Relaxed structures: Im-3m Mo(110) on C2/c Bi2Se3O10(100)

9 cells of Mo(110) on 1 of Bi2Se3O10(100), with [1-12] along [010]; the film is strained by −1.9% and −3.8% in the plane and +1.9% along its normal. The learned potential PET-MAD placed the film on the substrate, for up to three pairs of terminations. DFT then relaxed up to 6 Å on each side of the interface, with the rest of the substrate held and the rest of the film rigid, and the same atoms of each slab alone.

The interface (12 Bi, 54 Mo, 60 O and 18 Se atoms), relaxed in r2SCAN+rVV10:
144
Lattice="7.4169 0 0 0 8.0286 0 0 0 50.4" pbc="T T F"
O 2.731 4.581 7.563
O 4.826 6.294 8.086
Se 4.048 4.921 8.42
O 5.055 3.587 8.635
O 6.053 1.399 9.852
Se 0.421 3.93 9.975
Se 6.616 7.856 10.016
O 3.583 4.991 10.1
O 0.79 5.569 10.231
Bi 4.644 2.897 10.816
O 1.562 3.025 10.856
Bi 2.533 6.809 10.918
O 5.446 7.113 11.028
O 0.48 0.028 11.221
O 6.557 3.883 11.19
O 2.877 0.779 12.484
O 5.398 1.629 12.732
O 4.517 4.747 12.663
O 2.052 5.735 12.707
Bi 0.954 1.98 12.803
Bi 6.289 6.097 12.869
O 2.705 3.248 13.484
Se 4.204 0.907 13.672
Se 3.153 4.854 13.721
O 4.59 7.267 13.672
O 0.087 3.872 14.141
O 7.329 7.886 14.141
O 1.726 1.313 15.255
O 5.691 5.327 15.255
Se 6.581 3.958 15.513
Se 0.836 7.972 15.513
O 5.691 2.588 15.772
O 1.726 6.603 15.772
O 7.329 0.029 16.886
O 0.087 4.043 16.886
Se 3.155 2.959 17.302
Se 4.262 6.973 17.302
O 4.645 0.603 17.359
O 2.772 4.617 17.359
Bi 6.337 1.843 18.167
Bi 1.079 5.857 18.167
O 1.956 2.198 18.263
O 5.461 6.212 18.263
O 4.435 3.033 18.517
O 2.982 7.047 18.517
O 6.691 3.907 19.778
O 0.726 7.921 19.778
O 5.665 0.728 20.032
O 1.752 4.742 20.032
Bi 2.629 1.083 20.127
Bi 4.788 5.097 20.127
O 0.937 2.323 20.936
O 6.48 6.337 20.936
Se 0.554 3.981 20.992
Se 6.863 7.996 20.992
O 3.621 2.897 21.408
O 3.796 6.911 21.408
O 1.982 0.337 22.522
O 5.434 4.352 22.522
Se 4.545 2.982 22.781
Se 2.872 6.997 22.781
O 5.434 1.613 23.04
O 1.982 5.627 23.04
O 3.621 3.068 24.153
O 3.796 7.082 24.153
Se 6.98 6.065 24.541
O 6.501 7.684 24.557
Se 0.622 2.003 24.672
O 0.971 3.661 24.884
O 5.739 5.256 25.42
Bi 4.809 0.816 25.459
Bi 2.72 4.974 25.467
O 1.68 1.169 25.7
O 6.655 2.123 25.747
O 0.771 6.128 25.824
O 4.591 3.04 26.93
O 3.299 7.003 26.938
Bi 6.516 4.102 27.144
O 5.736 7.802 27.273
O 2.183 3.929 27.428
Bi 1.185 0.236 27.762
O 2.983 1.445 28.091
O 4.982 5.403 28.172
Se 4.502 7.023 28.189
Se 3.417 3.093 28.253
Se 7.143 1.977 29.273
O 2.034 3.583 30.445
O 4.273 1.696 30.507
O 5.947 4.29 30.465
O 6.132 7.018 30.472
Mo 0.278 3.882 31.356
Mo 0.257 1.192 31.631
Mo 5.134 0.303 31.692
Mo 2.672 2.101 31.705
Mo 5.192 5.668 31.704
Mo 0.301 6.603 31.698
Mo 5.174 2.985 31.846
Mo 2.735 4.874 31.806
Mo 2.7 7.435 31.781
Mo 6.428 2.112 33.892
Mo 1.456 2.994 33.916
Mo 3.95 3.879 33.949
Mo 6.438 4.798 33.909
Mo 1.488 5.659 33.93
Mo 6.427 7.446 33.937
Mo 1.487 0.311 33.95
Mo 3.944 1.203 34.001
Mo 3.969 6.59 33.996
Mo 5.2 0.336 36.227
Mo 0.25 1.209 36.223
Mo 2.718 2.101 36.227
Mo 5.202 3.001 36.222
Mo 0.258 3.879 36.217
Mo 2.718 4.777 36.236
Mo 5.201 5.665 36.224
Mo 0.252 6.565 36.226
Mo 2.719 7.439 36.23
Mo 1.488 0.317 38.488
Mo 3.96 1.209 38.488
Mo 6.433 2.101 38.488
Mo 1.488 2.994 38.488
Mo 3.96 3.886 38.488
Mo 6.433 4.778 38.488
Mo 1.488 5.67 38.488
Mo 3.96 6.562 38.488
Mo 6.433 7.454 38.488
Mo 5.197 0.316 40.753
Mo 0.253 1.208 40.753
Mo 2.725 2.1 40.753
Mo 5.197 2.993 40.753
Mo 0.253 3.885 40.753
Mo 2.725 4.777 40.753
Mo 5.197 5.669 40.753
Mo 0.253 6.561 40.753
Mo 2.725 7.453 40.753
Mo 1.487 0.319 42.954
Mo 3.959 1.211 42.954
Mo 6.431 2.103 42.954
Mo 1.487 2.995 42.954
Mo 3.959 3.887 42.954
Mo 6.431 4.779 42.954
Mo 1.487 5.671 42.954
Mo 3.959 6.563 42.954
Mo 6.431 7.455 42.954

The slab of C2/c Bi2Se3O10(100) alone (12 Bi, 60 O and 18 Se atoms), relaxed in r2SCAN+rVV10:
90
Lattice="7.4169 0 0 0 8.0286 0 0 0 38.4" pbc="T T F"
O 2.731 4.581 7.682
O 4.826 6.294 8.205
Se 4.048 4.921 8.539
O 5.055 3.587 8.754
O 6.053 1.399 9.971
Se 0.421 3.93 10.094
Se 6.616 7.856 10.135
O 3.583 4.991 10.218
O 0.79 5.569 10.35
Bi 4.644 2.897 10.935
O 1.562 3.025 10.975
Bi 2.533 6.809 11.037
O 5.446 7.113 11.147
O 0.48 0.028 11.34
O 6.557 3.883 11.309
O 2.877 0.779 12.603
O 4.517 4.747 12.782
O 2.052 5.735 12.826
O 5.398 1.629 12.851
Bi 0.954 1.98 12.922
Bi 6.289 6.097 12.988
O 2.705 3.248 13.603
Se 4.204 0.907 13.791
Se 3.153 4.854 13.84
O 4.59 7.267 13.791
O 0.087 3.872 14.26
O 7.329 7.886 14.26
O 1.726 1.313 15.373
O 5.691 5.327 15.373
Se 6.581 3.958 15.632
Se 0.836 7.972 15.632
O 5.691 2.588 15.891
O 1.726 6.603 15.891
O 7.329 0.029 17.005
O 0.087 4.043 17.005
Se 3.155 2.959 17.421
Se 4.262 6.973 17.421
O 4.645 0.603 17.477
O 2.772 4.617 17.477
Bi 6.337 1.843 18.286
Bi 1.079 5.857 18.286
O 1.956 2.198 18.381
O 5.461 6.212 18.381
O 4.435 3.033 18.635
O 2.982 7.047 18.635
O 6.691 3.907 19.896
O 0.726 7.921 19.896
O 5.665 0.728 20.151
Bi 2.629 1.083 20.246
O 1.752 4.742 20.151
Bi 4.788 5.097 20.246
O 0.937 2.323 21.055
Se 0.554 3.981 21.111
O 6.48 6.337 21.055
Se 6.863 7.996 21.111
O 3.621 2.897 21.527
O 3.796 6.911 21.527
O 1.982 0.337 22.641
O 5.434 4.352 22.641
Se 4.545 2.982 22.9
Se 2.872 6.997 22.9
O 5.434 1.613 23.159
O 1.982 5.627 23.159
O 3.621 3.068 24.272
O 3.796 7.082 24.272
Se 0.555 2.105 24.683
Se 6.931 6.042 24.737
O 6.542 7.709 24.723
O 1.007 3.706 24.949
Bi 4.848 0.836 25.544
Bi 2.758 4.966 25.619
O 1.647 1.205 25.69
O 6.598 2.212 25.724
O 5.727 5.334 25.676
O 0.836 6.172 25.936
O 4.58 3.055 27.226
O 3.248 6.926 27.191
O 5.692 7.852 27.393
Bi 1.196 0.159 27.491
O 2.179 3.936 27.59
Bi 6.492 4.053 27.577
O 2.932 1.383 28.192
O 0.108 1.963 28.248
Se 4.519 7.109 28.404
Se 3.317 3.021 28.464
O 5.071 5.534 28.55
O 6.138 3.387 29.773
Se 7.166 2.067 29.957
O 6.42 0.698 30.357
O 1.135 2.435 30.683

The strained slab of Im-3m Mo(110) alone (54 Mo atoms), relaxed in r2SCAN+rVV10:
54
Lattice="7.4169 0 0 0 8.0286 0 0 0 25.6" pbc="T T F"
Mo 5.125 0.298 7.206
Mo 0.181 1.19 7.205
Mo 2.652 2.083 7.206
Mo 5.125 2.974 7.206
Mo 0.18 3.866 7.206
Mo 2.653 4.758 7.206
Mo 5.125 5.651 7.206
Mo 0.181 6.542 7.206
Mo 2.653 7.434 7.205
Mo 1.416 0.298 9.388
Mo 3.889 1.19 9.388
Mo 6.361 2.083 9.388
Mo 1.417 2.974 9.388
Mo 3.889 3.867 9.388
Mo 6.361 4.759 9.388
Mo 1.417 5.65 9.388
Mo 3.889 6.543 9.388
Mo 6.361 7.435 9.388
Mo 5.125 0.298 11.671
Mo 0.18 1.19 11.67
Mo 2.653 2.082 11.671
Mo 5.125 2.974 11.67
Mo 0.18 3.866 11.67
Mo 2.653 4.759 11.67
Mo 5.125 5.651 11.67
Mo 0.18 6.543 11.67
Mo 2.653 7.435 11.67
Mo 1.416 0.298 13.929
Mo 3.888 1.19 13.929
Mo 6.36 2.082 13.929
Mo 1.416 2.974 13.929
Mo 3.888 3.866 13.929
Mo 6.36 4.758 13.929
Mo 1.416 5.65 13.929
Mo 3.888 6.542 13.929
Mo 6.36 7.434 13.929
Mo 5.125 0.297 16.194
Mo 0.181 1.189 16.194
Mo 2.653 2.081 16.194
Mo 5.125 2.973 16.194
Mo 0.181 3.865 16.194
Mo 2.653 4.757 16.194
Mo 5.125 5.649 16.194
Mo 0.181 6.541 16.194
Mo 2.653 7.433 16.194
Mo 1.414 0.299 18.395
Mo 3.887 1.191 18.395
Mo 6.359 2.083 18.395
Mo 1.414 2.975 18.395
Mo 3.887 3.868 18.395
Mo 6.359 4.76 18.395
Mo 1.414 5.652 18.395
Mo 3.887 6.544 18.395
Mo 6.359 7.436 18.395
